Relaxed structures: P4/nmm BaHCl(001) on P63/mmc WSe2(0001)

6 cells of BaHCl(001) on 12 of WSe2(0001), with [120] along [11-20]; the film is strained by +2.9% and −4.0% in the plane and +0.9% along its normal. The learned potential PET-MAD placed the film on the substrate, for up to three pairs of terminations. DFT then relaxed up to 6 Å on each side of the interface, with the rest of the substrate held and the rest of the film rigid, and the same atoms of each slab alone.

The interface (36 Ba, 36 Cl, 36 H, 96 Se and 48 W atoms), relaxed in r2SCAN+rVV10:
252
Lattice="-9.8979 0 0 3.2993 -11.4292 0 0 0 60.48" pbc="T T F"
Se -4.942 -10.484 7.42
Se -1.643 -10.484 7.42
Se 1.656 -10.484 7.42
Se -6.592 -7.626 7.42
Se -3.293 -7.626 7.42
Se 0.006 -7.626 7.42
Se -8.242 -4.769 7.42
Se -4.942 -4.769 7.42
Se -1.643 -4.769 7.42
Se -6.592 -1.912 7.42
Se -3.293 -1.912 7.42
Se 0.006 -1.912 7.42
W -6.595 -9.531 9.083
W -3.296 -9.531 9.083
W 0.004 -9.531 9.083
W -4.945 -6.674 9.083
W -1.646 -6.674 9.083
W 1.653 -6.674 9.083
W -6.595 -3.817 9.083
W -3.296 -3.817 9.083
W 0.004 -3.817 9.083
W -8.245 -0.959 9.083
W -4.945 -0.959 9.083
W -1.646 -0.959 9.083
Se -4.945 -10.484 10.744
Se -1.646 -10.484 10.744
Se 1.653 -10.484 10.744
Se -6.595 -7.627 10.744
Se -3.296 -7.627 10.744
Se 0.004 -7.627 10.744
Se -8.245 -4.769 10.744
Se -4.945 -4.769 10.744
Se -1.646 -4.769 10.744
Se -6.595 -1.912 10.744
Se -3.296 -1.912 10.744
Se 0.004 -1.912 10.744
Se -6.599 -9.524 14.06
Se -3.299 -9.524 14.06
Se 0 -9.524 14.06
Se -4.949 -6.667 14.06
Se -1.65 -6.667 14.06
Se 1.65 -6.667 14.06
Se -6.599 -3.81 14.06
Se -3.299 -3.81 14.06
Se 0 -3.81 14.06
Se -8.248 -0.952 14.06
Se -4.949 -0.952 14.06
Se -1.65 -0.952 14.06
W -4.949 -10.477 15.726
W -1.65 -10.477 15.726
W 1.65 -10.477 15.726
W -6.599 -7.619 15.726
W -3.299 -7.619 15.726
W 0 -7.619 15.726
W -8.248 -4.762 15.726
W -4.949 -4.762 15.726
W -1.65 -4.762 15.726
W -6.599 -1.905 15.726
W -3.299 -1.905 15.726
W 0 -1.905 15.726
Se -6.599 -9.524 17.392
Se -3.299 -9.524 17.392
Se 0 -9.524 17.392
Se -4.949 -6.667 17.392
Se -1.65 -6.667 17.392
Se 1.65 -6.667 17.392
Se -6.599 -3.81 17.392
Se -3.299 -3.81 17.392
Se 0 -3.81 17.392
Se -8.248 -0.952 17.392
Se -4.949 -0.952 17.392
Se -1.65 -0.952 17.392
Se -4.949 -10.477 20.601
Se -1.65 -10.477 20.601
Se 1.65 -10.477 20.601
Se -6.599 -7.619 20.601
Se -3.299 -7.619 20.601
Se 0 -7.619 20.601
Se -8.248 -4.762 20.601
Se -4.949 -4.762 20.601
Se -1.65 -4.762 20.601
Se -6.599 -1.905 20.601
Se -3.299 -1.905 20.601
Se 0 -1.905 20.601
W -6.599 -9.524 22.268
W -3.299 -9.524 22.268
W 0 -9.524 22.268
W -4.949 -6.667 22.268
W -1.65 -6.667 22.268
W 1.65 -6.667 22.268
W -6.599 -3.81 22.268
W -3.299 -3.81 22.268
W 0 -3.81 22.268
W -8.248 -0.952 22.268
W -4.949 -0.952 22.268
W -1.65 -0.952 22.268
Se -4.949 -10.477 23.934
Se -1.65 -10.477 23.934
Se 1.65 -10.477 23.934
Se -6.599 -7.619 23.934
Se -3.299 -7.619 23.934
Se 0 -7.619 23.934
Se -8.248 -4.762 23.934
Se -4.949 -4.762 23.934
Se -1.65 -4.762 23.934
Se -6.599 -1.905 23.934
Se -3.299 -1.905 23.934
Se 0 -1.905 23.934
Se -6.604 -9.526 27.14
Se -3.297 -9.533 27.142
Se -4.966 -6.662 27.143
Se -1.65 -6.67 27.139
Se -3.316 -3.805 27.149
Se 0.001 -3.814 27.147
Se -1.656 -0.955 27.146
Se -0.013 -9.523 27.16
Se 1.637 -6.664 27.162
Se -6.607 -3.811 27.166
Se -8.245 -0.962 27.15
Se -4.956 -0.954 27.164
W -4.951 -10.48 28.803
W -1.657 -10.478 28.828
W 1.645 -10.478 28.808
W -6.607 -7.624 28.812
W -3.31 -7.62 28.792
W -0.011 -7.619 28.827
W -8.257 -4.763 28.831
W -4.955 -4.766 28.825
W -1.662 -4.761 28.798
W -6.604 -1.908 28.831
W -3.301 -1.905 28.821
W -0.003 -1.908 28.81
Se -6.596 -9.535 30.458
Se -3.313 -9.508 30.471
Se -0.002 -9.528 30.495
Se -4.954 -6.684 30.473
Se -1.677 -6.659 30.459
Se 1.645 -6.671 30.498
Se -6.6 -3.815 30.497
Se -3.299 -3.811 30.484
Se -0.027 -3.814 30.474
Se -4.948 -0.958 30.494
Se -8.261 -0.948 30.486
Se -1.641 -0.947 30.47
Cl -3.131 -10.96 33.65
Cl -8.591 -3.309 33.647
Cl -6.992 -9.023 33.749
Cl -0.884 -7.146 33.712
Cl -4.764 -5.215 33.657
Cl -2.622 -1.441 33.694
Ba -0.101 -9.996 34.676
Ba -3.948 -8.088 34.657
Ba -7.796 -6.17 34.668
Ba -1.751 -4.279 34.657
Ba -5.6 -2.373 34.667
Ba -9.444 -0.472 34.658
H -5.04 -9.996 36.135
H -2.85 -6.183 36.134
H -6.696 -4.273 36.149
H -0.646 -2.376 36.131
H 1.827 -10.957 36.155
H -2.034 -9.042 36.152
H 0.999 -8.083 36.159
H -5.86 -7.127 36.153
H 0.176 -5.217 36.153
H -3.67 -3.333 36.158
H -7.531 -1.417 36.156
H -4.508 -0.468 36.152
Ba -6.97 -9.039 37.638
Ba -0.924 -7.134 37.645
Ba -2.575 -1.423 37.647
Ba -3.126 -10.945 37.654
Ba -4.771 -5.229 37.652
Ba -8.622 -3.323 37.654
Cl -0.099 -9.992 38.66
Cl -3.948 -8.087 38.66
Cl -7.798 -6.182 38.66
Cl -1.749 -4.277 38.66
Cl -5.598 -2.372 38.66
Cl -9.447 -0.467 38.66
Cl -3.12 -10.944 40.844
Cl -6.969 -9.04 40.844
Cl -0.92 -7.135 40.844
Cl -4.77 -5.23 40.844
Cl -8.619 -3.325 40.844
Cl -2.57 -1.42 40.844
Ba -0.098 -9.993 41.872
Ba -3.947 -8.088 41.872
Ba -7.796 -6.183 41.872
Ba -1.747 -4.278 41.872
Ba -5.596 -2.373 41.872
Ba -9.445 -0.468 41.872
H 1.828 -10.946 43.386
H -5.05 -9.989 43.372
H -2.021 -9.041 43.386
H 0.999 -8.084 43.372
H -5.87 -7.136 43.386
H -2.85 -6.179 43.372
H 0.179 -5.232 43.386
H -6.699 -4.274 43.372
H -3.67 -3.327 43.386
H -0.651 -2.369 43.372
H -7.52 -1.422 43.386
H -4.5 -0.465 43.372
Ba -3.124 -10.944 44.886
Ba -6.973 -9.039 44.886
Ba -0.925 -7.134 44.886
Ba -4.774 -5.229 44.886
Ba -8.623 -3.324 44.886
Ba -2.574 -1.42 44.886
Cl -0.099 -9.992 45.914
Cl -3.948 -8.087 45.914
Cl -7.798 -6.182 45.914
Cl -1.749 -4.277 45.914
Cl -5.598 -2.372 45.914
Cl -9.447 -0.467 45.914
Cl -3.12 -10.944 48.098
Cl -6.969 -9.04 48.098
Cl -0.92 -7.135 48.098
Cl -4.77 -5.23 48.098
Cl -8.619 -3.325 48.098
Cl -2.57 -1.42 48.098
Ba -0.105 -9.993 49.12
Ba -3.954 -8.088 49.12
Ba -7.803 -6.183 49.12
Ba -1.754 -4.279 49.12
Ba -5.604 -2.374 49.12
Ba -9.453 -0.469 49.12
H 1.823 -10.947 50.629
H -5.054 -9.991 50.618
H -2.026 -9.042 50.629
H 0.995 -8.086 50.618
H -5.875 -7.138 50.629
H -2.854 -6.181 50.618
H 0.174 -5.233 50.629
H -6.703 -4.276 50.618
H -3.676 -3.328 50.629
H -0.655 -2.371 50.618
H -7.525 -1.423 50.629
H -4.504 -0.466 50.618
Ba -3.126 -10.94 52.13
Ba -6.975 -9.035 52.13
Ba -0.926 -7.13 52.13
Ba -4.776 -5.226 52.13
Ba -8.625 -3.321 52.13
Ba -2.576 -1.416 52.13
Cl -0.101 -9.986 53.201
Cl -3.95 -8.081 53.201
Cl -7.799 -6.176 53.201
Cl -1.75 -4.272 53.201
Cl -5.599 -2.367 53.201
Cl -9.449 -0.462 53.201

The strained slab of P4/nmm BaHCl(001) alone (36 Ba, 36 Cl and 36 H atoms), relaxed in r2SCAN+rVV10:
108
Lattice="-9.8979 0 0 3.2993 -11.4292 0 0 0 33.6" pbc="T T F"
Cl -3.128 -10.945 6.976
Cl -6.973 -9.04 6.972
Cl -0.922 -7.135 6.975
Cl -4.775 -5.229 6.974
Cl -8.626 -3.325 6.976
Cl -2.576 -1.42 6.974
Ba -0.098 -9.992 8.046
Ba -3.949 -8.087 8.045
Ba -7.8 -6.184 8.046
Ba -1.751 -4.277 8.043
Ba -5.6 -2.373 8.046
Ba -9.449 -0.467 8.046
H -2.849 -6.187 9.547
H -0.653 -2.38 9.55
H -4.499 -0.474 9.55
H 1.824 -10.947 9.56
H -5.052 -9.995 9.551
H -2.026 -9.043 9.56
H 1.002 -8.095 9.551
H -5.875 -7.138 9.561
H 0.173 -5.234 9.561
H -6.699 -4.284 9.551
H -3.676 -3.327 9.56
H -7.524 -1.421 9.561
Ba -3.124 -10.948 11.062
Ba -6.97 -9.043 11.062
Ba -0.923 -7.138 11.063
Ba -4.772 -5.232 11.061
Ba -8.623 -3.329 11.062
Ba -2.575 -1.423 11.063
Cl -0.099 -9.997 12.087
Cl -3.948 -8.092 12.087
Cl -7.797 -6.187 12.087
Cl -1.748 -4.282 12.087
Cl -5.598 -2.377 12.087
Cl -9.447 -0.472 12.087
Cl -3.12 -10.95 14.271
Cl -6.969 -9.045 14.271
Cl -0.92 -7.14 14.271
Cl -4.769 -5.235 14.271
Cl -8.618 -3.33 14.271
Cl -2.57 -1.425 14.271
Ba -0.097 -9.998 15.299
Ba -3.946 -8.093 15.299
Ba -7.796 -6.188 15.299
Ba -1.747 -4.283 15.299
Ba -5.596 -2.378 15.299
Ba -9.445 -0.473 15.299
H 1.829 -10.951 16.812
H -5.049 -9.994 16.799
H -2.021 -9.046 16.812
H 0.999 -8.089 16.799
H -5.87 -7.141 16.812
H -2.85 -6.184 16.799
H 0.179 -5.237 16.812
H -6.699 -4.279 16.799
H -3.67 -3.332 16.812
H -0.65 -2.374 16.799
H -7.519 -1.427 16.812
H -4.5 -0.47 16.799
Ba -3.124 -10.949 18.313
Ba -6.973 -9.044 18.313
Ba -0.924 -7.139 18.313
Ba -4.774 -5.234 18.313
Ba -8.623 -3.33 18.313
Ba -2.574 -1.425 18.313
Cl -0.099 -9.997 19.341
Cl -3.948 -8.092 19.341
Cl -7.797 -6.187 19.341
Cl -1.748 -4.282 19.341
Cl -5.598 -2.377 19.341
Cl -9.447 -0.472 19.341
Cl -3.12 -10.95 21.525
Cl -6.969 -9.045 21.525
Cl -0.92 -7.14 21.525
Cl -4.769 -5.235 21.525
Cl -8.618 -3.33 21.525
Cl -2.57 -1.425 21.525
Ba -0.105 -9.998 22.547
Ba -3.954 -8.093 22.547
Ba -7.803 -6.188 22.547
Ba -1.754 -4.284 22.547
Ba -5.603 -2.379 22.547
Ba -9.453 -0.474 22.547
H -5.053 -9.996 24.045
H 0.995 -8.091 24.045
H -2.854 -6.186 24.045
H -6.703 -4.281 24.045
H -0.654 -2.376 24.045
H -4.503 -0.471 24.045
H 1.823 -10.952 24.056
H -2.026 -9.047 24.056
H -5.875 -7.143 24.056
H 0.174 -5.238 24.056
H -3.675 -3.333 24.056
H -7.525 -1.428 24.056
Ba -3.126 -10.945 25.556
Ba -6.975 -9.04 25.556
Ba -0.926 -7.135 25.556
Ba -4.775 -5.231 25.556
Ba -8.625 -3.326 25.556
Ba -2.576 -1.421 25.556
Cl -0.1 -9.991 26.628
Cl -3.949 -8.086 26.628
Cl -7.799 -6.181 26.628
Cl -1.75 -4.277 26.628
Cl -5.599 -2.372 26.628
Cl -9.448 -0.467 26.628
